Relaxed structures: Imm2 SrSi6N8(100) on Fm-3m Li2Te(110)

2 cells of SrSi6N8(100) on 3 of Li2Te(110), with [001] along [1-10]; the film is strained by +4.9% and −4.6% in the plane and +0.1% along its normal. The learned potential PET-MAD placed the film on the substrate, for up to three pairs of terminations. DFT then relaxed up to 6 Å on each side of the interface, with the rest of the substrate held and the rest of the film rigid, and the same atoms of each slab alone.

The interface (48 Li, 80 N, 60 Si, 10 Sr and 24 Te atoms), relaxed in r2SCAN+rVV10:
222
Lattice="4.5849 0 0 0 19.4521 0 0 0 50.4" pbc="T T F"
Te 2.301 3.243 6.632
Te 2.301 9.726 6.632
Te 2.301 16.21 6.632
Li 0.009 1.809 6.804
Li 0.006 4.674 6.806
Li 0.009 8.293 6.804
Li 0.006 11.158 6.806
Li 0.009 14.777 6.804
Li 0.006 17.642 6.806
Te 0.003 0 8.893
Li 2.294 1.647 8.91
Li 2.293 4.837 8.905
Te 0.003 6.484 8.893
Li 2.294 8.131 8.91
Li 2.293 11.321 8.905
Te 0.003 12.968 8.893
Li 2.294 14.615 8.91
Li 2.293 17.805 8.905
Li 0 1.621 11.2
Te 2.292 3.242 11.2
Li 0 4.863 11.2
Li 0 8.105 11.2
Te 2.292 9.726 11.2
Li 0 11.347 11.2
Li 0 14.589 11.2
Te 2.292 16.21 11.2
Li 0 17.831 11.2
Te 0 0 13.492
Li 2.292 1.621 13.492
Li 2.292 4.863 13.492
Te 0 6.484 13.492
Li 2.292 8.105 13.492
Li 2.292 11.347 13.492
Te 0 12.968 13.492
Li 2.292 14.589 13.492
Li 2.292 17.831 13.492
Li 0 1.621 15.785
Te 2.292 3.242 15.785
Li 0 4.863 15.785
Li 0 8.105 15.785
Te 2.292 9.726 15.785
Li 0 11.347 15.785
Li 0 14.589 15.785
Te 2.292 16.21 15.785
Li 0 17.831 15.785
Te 0 0 18.077
Li 2.292 1.621 18.077
Li 2.292 4.863 18.077
Te 0 6.484 18.077
Li 2.292 8.105 18.077
Li 2.292 11.347 18.077
Te 0 12.968 18.077
Li 2.292 14.589 18.077
Li 2.292 17.831 18.077
Li 4.531 4.59 19.923
Li 0.005 1.774 20.093
Te 2.293 3.133 20.191
Li 0.031 11.378 20.314
Li 4.584 14.655 20.324
Te 2.33 9.869 20.447
Te 2.285 16.26 20.583
Li 4.564 17.806 21.177
Li 0.029 8.64 21.444
Te 0.399 6.049 22.103
Li 2.38 1.728 22.709
Li 2.281 11.457 22.684
Te 0.063 12.894 22.962
Li 2.354 14.924 23.008
Li 2.641 5.424 23.089
Li 2.091 18.155 23.115
Li 2.136 8.706 23.153
Te 0.127 2.685 23.278
N 0.112 18.307 23.352
N 0.166 8.908 23.532
Si 4.324 7.347 24.133
N 2.573 0.383 24.244
Si 4.256 0.384 24.188
N 2.697 6.99 24.344
Si 4.231 10.295 24.3
N 2.643 16.451 24.325
N 2.594 10.54 24.379
Si 4.168 17.097 24.358
Si 2.002 0.012 25.777
N 0.327 0.372 25.822
N 0.391 6.961 25.78
Si 2.031 7.485 25.794
Si 1.982 9.887 25.809
N 0.351 16.643 25.817
Si 2.021 17.077 25.816
N 0.353 10.473 25.873
Sr 4.43 4.084 26.117
Sr 4.436 13.372 26.159
N 2.624 0.837 27.221
N 2.663 6.685 27.249
N 2.627 10.575 27.299
N 2.64 16.337 27.26
Si 4.282 0.391 27.422
N 2.235 3.782 27.435
Si 4.321 7.136 27.397
N 2.234 13.469 27.434
Si 4.287 10.173 27.454
Si 4.284 16.81 27.462
Si 2.004 2.212 28.099
Si 2.021 5.333 28.132
N 4.571 8.649 28.123
Si 2.006 11.935 28.143
Si 2.008 15.002 28.138
N 4.512 18.321 28.177
N 0.331 1.812 28.288
N 0.349 5.731 28.301
N 0.333 11.572 28.316
N 0.338 15.398 28.291
N 2.645 2.084 29.749
Sr 2.08 8.636 29.75
N 2.645 11.811 29.749
Sr 2.08 18.362 29.75
Si 4.292 2.537 29.751
Si 4.293 5 29.754
N 2.645 5.451 29.753
Si 4.292 12.263 29.751
Si 4.293 14.726 29.754
N 2.645 15.177 29.753
N 0.345 1.825 31.197
N 0.345 5.712 31.201
N 0.345 11.551 31.197
N 0.345 15.438 31.201
Si 2.011 2.238 31.376
Si 2.009 5.294 31.375
N 4.563 8.633 31.382
Si 2.011 11.964 31.376
Si 2.009 15.02 31.375
N 4.563 18.359 31.382
Si 4.304 0.435 32.064
N 2.27 3.766 32.057
Si 4.3 7.104 32.061
Si 4.304 10.161 32.064
N 2.27 13.492 32.057
Si 4.3 16.83 32.061
N 2.638 0.846 32.239
N 2.635 6.685 32.239
N 2.638 10.572 32.239
N 2.635 16.411 32.239
Si 2 0.137 33.689
N 0.352 0.588 33.688
Sr 4.373 3.773 33.684
N 0.352 6.948 33.684
Si 2 7.4 33.686
Si 2 9.863 33.689
N 0.352 10.314 33.688
Sr 4.373 13.499 33.684
N 0.352 16.674 33.684
Si 2 17.126 33.686
N 2.638 0.849 35.136
N 2.637 6.688 35.132
N 2.638 10.575 35.136
N 2.637 16.414 35.132
Si 4.302 0.431 35.31
N 2.271 3.77 35.317
Si 4.304 7.101 35.31
Si 4.302 10.157 35.31
N 2.271 13.496 35.317
Si 4.304 16.827 35.31
Si 2.007 2.241 35.996
Si 2.011 5.298 35.998
N 4.562 8.629 35.992
Si 2.007 11.967 35.996
Si 2.011 15.024 35.998
N 4.562 18.355 35.992
N 0.343 1.822 36.174
N 0.345 5.709 36.174
N 0.343 11.548 36.174
N 0.345 15.435 36.174
N 2.645 2.084 37.619
Si 4.292 2.537 37.62
Si 4.293 5 37.623
N 2.645 5.451 37.622
Sr 2.08 8.636 37.619
N 2.645 11.811 37.619
Si 4.292 12.263 37.62
Si 4.293 14.726 37.623
N 2.645 15.177 37.622
Sr 2.08 18.362 37.619
N 0.335 1.845 39.079
N 0.336 5.687 39.085
N 0.335 11.571 39.079
N 0.336 15.413 39.085
Si 2.012 2.215 39.232
Si 2.012 5.319 39.241
Si 2.012 11.941 39.232
Si 2.012 15.045 39.241
N 4.572 8.626 39.262
N 4.572 18.352 39.262
Si 4.306 0.428 39.924
N 2.226 3.763 39.949
Si 4.303 7.099 39.933
Si 4.306 10.155 39.924
N 2.226 13.489 39.949
Si 4.303 16.825 39.933
N 2.637 0.844 40.087
N 2.633 6.691 40.099
N 2.637 10.57 40.087
N 2.633 16.417 40.099
Sr 4.365 3.71 41.283
Sr 4.365 13.436 41.283
N 0.38 0.649 41.546
N 0.38 10.376 41.546
Si 2.042 0.224 41.635
N 0.375 6.908 41.556
Si 2.038 7.326 41.64
Si 2.042 9.95 41.635
N 0.375 16.634 41.556
Si 2.038 17.052 41.64
Si 4.122 0.225 42.997
N 2.704 1.047 42.976
N 2.694 6.533 42.996
Si 4.126 7.33 43.01
Si 4.122 9.951 42.997
N 2.704 10.773 42.976
N 2.694 16.259 42.996
Si 4.126 17.056 43.01
N 0.101 8.646 43.808
N 0.101 18.372 43.808

The strained slab of Imm2 SrSi6N8(100) alone (80 N, 60 Si and 10 Sr atoms), relaxed in r2SCAN+rVV10:
150
Lattice="4.5849 0 0 0 19.4521 0 0 0 33.6" pbc="T T F"
N 0.062 8.574 6.676
N 0.062 18.3 6.676
Si 4.116 0.167 7.488
N 2.685 0.966 7.504
Si 4.119 7.275 7.506
Si 4.116 9.893 7.488
N 2.685 10.691 7.503
Si 4.119 17.002 7.506
N 2.718 6.414 7.567
N 2.718 16.14 7.567
Si 2.036 0.162 8.851
N 0.374 0.55 8.946
Si 2.047 7.312 8.865
Si 2.036 9.888 8.851
N 0.373 10.276 8.946
Si 2.047 17.038 8.865
N 0.387 6.885 8.966
N 0.387 16.611 8.966
Sr 4.323 3.986 9.139
Sr 4.323 13.712 9.14
N 2.629 0.81 10.398
N 2.644 6.685 10.416
N 2.629 10.536 10.398
N 2.644 16.411 10.416
N 2.235 3.763 10.527
N 2.235 13.489 10.527
Si 4.301 0.419 10.564
Si 4.307 7.108 10.585
Si 4.301 10.145 10.564
Si 4.307 16.834 10.585
Si 2.01 2.204 11.23
Si 2.01 11.93 11.23
Si 2.013 5.303 11.254
N 4.568 8.625 11.271
Si 2.013 15.03 11.254
N 4.568 18.351 11.271
N 0.336 1.833 11.409
N 0.338 5.681 11.417
N 0.336 11.559 11.409
N 0.338 15.407 11.417
N 2.645 2.07 12.866
Si 4.293 2.522 12.868
Si 4.293 4.986 12.871
N 2.645 5.436 12.87
Sr 2.08 8.621 12.867
N 2.645 11.796 12.866
Si 4.293 12.248 12.868
Si 4.293 14.712 12.871
N 2.645 15.162 12.87
Sr 2.08 18.347 12.867
N 0.345 1.81 14.314
N 0.346 5.697 14.318
N 0.345 11.536 14.314
N 0.346 15.423 14.318
Si 2.012 2.224 14.492
Si 2.01 5.279 14.492
N 4.564 8.618 14.499
Si 2.012 11.95 14.492
Si 2.01 15.005 14.492
N 4.564 18.344 14.499
Si 4.304 0.42 15.181
N 2.27 3.751 15.174
Si 4.3 7.09 15.178
Si 4.304 10.146 15.181
N 2.27 13.477 15.174
Si 4.3 16.816 15.178
N 2.638 0.831 15.356
N 2.635 6.671 15.356
N 2.638 10.557 15.356
N 2.635 16.397 15.356
Si 2.001 0.123 16.805
N 0.353 0.573 16.805
Sr 4.373 3.758 16.801
N 0.353 6.933 16.801
Si 2 7.385 16.802
Si 2.001 9.849 16.805
N 0.353 10.299 16.805
Sr 4.373 13.484 16.801
N 0.353 16.659 16.801
Si 2 17.111 16.802
N 2.638 6.673 18.248
N 2.638 16.399 18.248
N 2.638 0.835 18.253
N 2.638 10.56 18.253
Si 4.302 0.416 18.427
N 2.271 3.755 18.433
Si 4.304 7.087 18.427
Si 4.302 10.143 18.427
N 2.271 13.481 18.433
Si 4.304 16.813 18.427
Si 2.008 2.227 19.113
Si 2.012 5.283 19.115
N 4.562 8.614 19.109
Si 2.008 11.953 19.113
Si 2.012 15.009 19.115
N 4.562 18.34 19.109
N 0.343 1.808 19.291
N 0.346 5.694 19.291
N 0.343 11.534 19.291
N 0.346 15.42 19.291
N 2.645 2.07 20.736
Si 4.293 2.522 20.737
Si 4.293 4.986 20.74
N 2.645 5.436 20.739
Sr 2.08 8.621 20.736
N 2.645 11.796 20.736
Si 4.293 12.248 20.737
Si 4.293 14.712 20.74
N 2.645 15.162 20.739
Sr 2.08 18.347 20.736
N 0.335 1.83 22.196
N 0.336 5.672 22.202
N 0.335 11.556 22.196
N 0.336 15.398 22.202
Si 2.012 2.2 22.349
Si 2.012 11.926 22.349
Si 2.012 5.304 22.358
N 4.573 8.611 22.378
Si 2.012 15.03 22.358
N 4.573 18.337 22.378
Si 4.306 0.414 23.041
Si 4.306 10.14 23.041
N 2.227 3.748 23.066
Si 4.303 7.084 23.05
N 2.227 13.474 23.066
Si 4.303 16.81 23.05
N 2.638 0.829 23.204
N 2.634 6.677 23.216
N 2.638 10.555 23.204
N 2.634 16.403 23.216
Sr 4.365 3.696 24.4
Sr 4.365 13.422 24.4
N 0.38 0.635 24.663
N 0.376 6.893 24.673
N 0.38 10.361 24.663
N 0.376 16.619 24.673
Si 2.042 0.209 24.752
Si 2.038 7.311 24.757
Si 2.042 9.935 24.752
Si 2.038 17.037 24.757
Si 4.123 0.211 26.114
N 2.705 1.032 26.093
N 2.695 6.518 26.113
Si 4.127 7.315 26.126
Si 4.123 9.937 26.114
N 2.705 10.758 26.093
N 2.695 16.244 26.113
Si 4.127 17.041 26.126
N 0.102 8.632 26.924
N 0.102 18.358 26.924
